Relaxed structures: P63mc CdSe(11-20) on Pnma MoO3(100)

1 cell of CdSe(11-20) on 4 of MoO3(100), with [0001] along [010]; the film is strained by +4.6% and +4.1% in the plane and −4.0% along its normal. The learned potential PET-MAD placed the film on the substrate, for up to three pairs of terminations. DFT then relaxed up to 6 Å on each side of the interface, with the rest of the substrate held and the rest of the film rigid, and the same atoms of each slab alone.

The strained slab of P63mc CdSe(11-20) alone (22 Cd and 22 Se atoms), relaxed in r2SCAN+rVV10:
44
Lattice="7.3737 0 0 0 7.8029 0 0 0 34.56" pbc="T T F"
Se 0.716 1.862 6.815
Se 4.403 4.46 6.819
Cd 3.17 2.294 7.497
Cd 6.86 4.032 7.495
Cd 7.186 0.551 8.914
Cd 3.497 5.776 8.913
Se 4.451 0.506 8.973
Se 0.763 5.82 8.973
Se 0.798 1.931 11.034
Se 4.482 4.4 11.037
Cd 3.514 1.875 11.093
Cd 7.198 4.453 11.094
Se 4.521 0.5 13.128
Cd 7.238 0.552 13.124
Se 0.834 5.832 13.125
Cd 3.549 5.779 13.127
Se 0.834 1.93 15.203
Cd 3.549 1.878 15.206
Se 4.521 4.402 15.206
Cd 7.238 4.453 15.203
Se 4.521 0.5 17.284
Cd 7.238 0.552 17.281
Se 0.834 5.832 17.281
Cd 3.549 5.779 17.284
Se 0.834 1.93 19.36
Cd 3.549 1.878 19.362
Se 4.521 4.402 19.363
Cd 7.238 4.453 19.359
Se 4.521 0.5 21.441
Cd 7.238 0.552 21.438
Se 0.834 5.832 21.438
Cd 3.549 5.779 21.441
Se 0.793 1.931 23.53
Cd 3.51 1.878 23.472
Se 4.482 4.401 23.532
Cd 7.199 4.455 23.47
Se 4.447 0.512 25.592
Cd 7.183 0.551 25.649
Se 0.766 5.823 25.59
Cd 3.499 5.78 25.653
Cd 3.169 2.297 27.068
Cd 6.862 4.031 27.067
Se 0.714 1.862 27.745
Se 4.406 4.461 27.745
